Relaxed surfaces of Y2FeMnO6 (P21/c)

Miller indices refer to the conventional cell with roughly a = 7.5 Å, b = 5.3 Å, c = 5.7 Å, beta = 90.1°. A slab's termination, or an adsorbate's site, needn't be the most stable one. Unless it was free, the lattice is the bulk crystal's, which may come from another functional.

A (001) slab (4 Fe, 4 Mn, 24 O and 8 Y atoms, net moment 16 μB), relaxed in r2SCAN:
40
Lattice="5.27 0 0 0.0115 7.5039 0 0 0 26.0252" pbc="T T F"
O 3.571 3.941 7.892
O 3.516 7.367 7.949
Y 2.776 1.902 8.518
O 0.545 5.631 8.489
Mn 5.221 3.84 8.739
O 4.917 1.934 8.882
Fe 5.161 7.371 8.888
Y 2.68 5.605 9.063
O 1.56 3.417 9.739
O 1.594 0.458 9.892
O 4.26 4.21 10.596
O 4.303 7.134 10.59
Y 0.176 1.956 11.147
O 2.073 5.648 11.35
Fe 2.631 0.019 11.586
Mn 2.673 3.821 11.565
O 3.244 1.96 11.719
Y 5.215 5.654 12.081
O 1.122 3.411 12.612
O 1.045 0.493 12.705
O 3.685 7.146 13.327
O 3.764 4.217 13.429
Y 2.578 1.977 13.959
O 0.618 5.675 14.309
Fe 5.268 0.113 14.453
Mn 0.04 3.807 14.475
O 4.699 1.982 14.696
Y 2.813 5.679 14.884
O 1.662 0.498 15.448
O 1.623 3.42 15.441
O 4.235 7.167 16.157
O 4.204 4.223 16.302
Y 0.047 2.032 16.983
Fe 2.521 0.251 17.141
O 2.275 5.707 17.143
Mn 2.595 3.803 17.3
Y 0.144 5.73 17.535
O 3.188 1.992 17.55
O 0.886 0.266 18.092
O 0.941 3.698 18.153

A (21-1) slab (8 Fe, 8 Mn, 48 O and 16 Y atoms, net moment 32 μB), relaxed in r2SCAN:
80
Lattice="7.743 0 0 0.5404 10.7367 0 0 0 25.7316" pbc="T T F"
O 1.647 3.001 7.765
O 2.235 8.562 7.922
O 6.139 10.304 7.913
O 6.352 5.035 8.001
O 4.332 6.896 8.251
Y 4.308 9.187 8.642
Mn 2.465 6.893 8.726
Y 8.043 9.31 8.712
Fe 2.043 1.619 8.819
Mn 6.181 6.661 8.847
O 0.153 0.789 8.943
Fe 5.898 1.166 8.862
O 4.146 1.984 8.916
Y 0.467 4.288 8.99
Y 4.553 4.181 9.06
O 0.49 6.835 9.152
O 2.58 5.17 9.605
O 6.021 8.306 9.794
O 6.558 2.994 9.897
O 3.215 10.652 9.906
O 1.8 2.552 10.517
O 5.612 5.624 10.48
O 2.983 7.938 10.518
O 5.72 0.436 10.668
O 0.603 9.441 10.904
Y 7.786 1.235 11.266
Y 3.785 1.333 11.342
O 0.457 4.823 11.427
O 4.243 3.565 11.489
Fe 2.338 4.206 11.491
Fe 6.308 4.157 11.533
Y 0.975 7.032 11.529
Mn 2.662 9.549 11.481
Mn 6.538 9.477 11.553
Y 4.678 7.107 11.816
O 4.715 9.507 12.136
O 1.798 0.404 12.461
O 2.909 5.843 12.49
O 6.808 7.774 12.451
O 6.818 2.645 12.724
O 2.088 8.418 13.008
O 5.997 5.22 13.242
O 2.098 3.288 13.281
O 7.108 10.659 13.271
O 4.191 1.556 13.596
Y 4.229 3.955 13.916
Mn 2.369 1.586 14.178
Y 7.932 4.031 14.203
Fe 2.599 6.906 14.199
Fe 6.568 6.857 14.24
O 4.663 7.498 14.243
Mn 6.244 1.514 14.25
O 0.707 6.24 14.304
Y 5.122 9.73 14.389
Y 1.121 9.828 14.465
O 0.56 1.622 14.827
O 3.187 10.626 15.063
O 5.923 3.125 15.214
O 7.106 8.51 15.215
O 3.295 5.439 15.252
O 5.691 0.41 15.825
O 2.348 8.068 15.834
O 2.886 2.757 15.938
O 6.327 5.892 16.126
O 0.674 4.227 16.579
Y 0.697 6.775 16.742
Y 4.354 6.882 16.671
O 4.761 9.079 16.816
O 1.01 10.274 16.789
Mn 2.726 4.401 16.885
Fe 6.864 9.444 16.913
Fe 3.008 9.897 16.87
Y 0.864 1.753 17.02
Mn 6.441 4.17 17.006
Y 4.598 1.876 17.09
O 4.575 4.167 17.48
O 2.555 6.028 17.73
O 2.767 0.758 17.819
O 6.672 2.5 17.81
O 7.26 8.061 17.967

A (211) slab (8 Fe, 8 Mn, 48 O and 16 Y atoms, net moment 32 μB), relaxed in r2SCAN with the first 32 atoms held:
80
Lattice="7.743 0 0 -0.6232 10.8143 0 0 0 25.6141" pbc="T T F"
O 0.076 3.877 10.855
Y 0.011 1.405 11.209
Y 3.747 1.3 11.305
O 3.539 9.881 11.447
Fe 2.04 3.853 11.466
Fe 5.911 3.853 11.466
O -0.083 8.64 11.484
Mn 1.728 9.26 11.466
Mn 5.6 9.26 11.466
Y 0.332 6.406 11.626
Y 4.069 6.301 11.722
O 4.004 3.829 12.076
O 6.144 5.598 12.425
O 1.746 2.158 12.519
O 2.338 7.508 12.575
O 6.151 10.767 12.598
O 1.467 4.969 13.016
O 5.281 8.228 13.039
O 6.496 2.764 13.095
O 1.475 10.138 13.189
O 4.238 1.092 13.538
Y 3.55 9.435 13.892
Y -0.457 9.329 13.988
Fe 2.331 1.069 14.149
Fe 6.202 1.069 14.149
Mn 2.019 6.476 14.149
Mn 5.891 6.476 14.149
O -0.041 7.096 14.13
O 4.079 5.855 14.167
Y 4.495 3.622 14.309
Y 0.488 3.516 14.405
O 0.423 1.045 14.759
O 1.081 10.445 7.78
O 5.575 2.974 7.878
O 1.646 4.746 7.928
O 5.765 8.405 7.957
O 3.766 6.43 8.263
Y 3.765 4.104 8.573
Mn 2.071 1.068 8.738
Mn 5.934 1.333 8.737
Y 7.46 4.028 8.687
O 4.111 0.642 8.811
Fe 1.92 6.409 8.831
O 0.107 1.801 8.851
Fe 5.593 6.787 8.867
Y -0.113 9.151 8.999
Y 3.9 9.267 8.956
O -0.128 6.565 9.199
O 1.988 8.277 9.651
O 2.611 2.683 9.832
O 5.423 4.988 9.815
O 5.866 10.412 9.817
O 4.99 7.799 10.406
O 1.738 0.093 10.462
O 2.333 5.524 10.503
O 5.666 2.136 10.622
O 2.575 2.786 14.992
O 5.286 10.212 15.111
O 6.504 4.829 15.152
O 2.629 7.937 15.208
O 5.631 2.239 15.782
O 1.753 5.324 15.797
O 2.196 10.748 15.799
O 5.631 7.459 15.963
O 0.003 9.171 16.416
Y -0.011 6.585 16.615
Y 3.719 6.469 16.658
Fe 2.025 8.949 16.748
O 0.392 3.121 16.763
O 4.131 4.279 16.803
Fe 5.699 9.327 16.783
Y 0.782 0.894 16.927
Mn 2.308 3.589 16.878
Mn 6.171 3.854 16.876
Y 4.477 0.817 17.041
O 3.853 9.306 17.351
O 6.596 0.175 17.686
O 2.667 1.948 17.736
O 1.854 7.331 17.658
O 6.538 5.291 17.834

A (010) slab (4 Fe, 4 Mn, 24 O and 8 Y atoms, net moment 16 μB), relaxed in r2SCAN:
40
Lattice="5.6813 0 0 -0.0671 7.5036 0 0 0 25.3438" pbc="T T F"
O 4.782 0.177 7.922
O 4.636 3.545 7.932
O 3 5.616 8.321
Y 0.219 1.906 8.681
Mn 2.918 3.77 8.665
Fe 3.011 7.481 8.743
Y 5.258 5.596 8.779
O 2.53 1.869 8.985
O 1.203 4.118 9.557
O 1.071 7.086 9.764
O 3.966 4.155 10.491
O 3.863 7.156 10.461
O 5.377 1.909 10.785
Y 2.362 5.591 11.182
Y 3.176 1.867 11.399
Mn 5.623 3.74 11.381
Fe -0.044 7.478 11.384
O 0.185 5.572 11.952
O 1.593 3.274 12.252
O 1.703 0.436 12.364
O 4.549 0.435 12.976
O 4.426 3.278 13.094
O 3.027 5.576 13.394
Y 0.335 1.867 13.94
Mn 2.778 3.738 13.961
Fe 2.796 7.472 13.963
Y 5.198 5.582 14.169
O 2.533 1.899 14.561
O 1.126 4.148 14.851
O 1.017 7.148 14.878
O 3.917 7.077 15.598
O 4.03 4.11 15.794
O 5.364 1.857 16.322
Y 2.407 5.585 16.567
Fe 0.157 7.48 16.581
Y 3.049 1.902 16.659
Mn 0.063 3.757 16.681
O 0.169 5.614 17.003
O 1.914 0.176 17.416
O 1.785 3.535 17.418
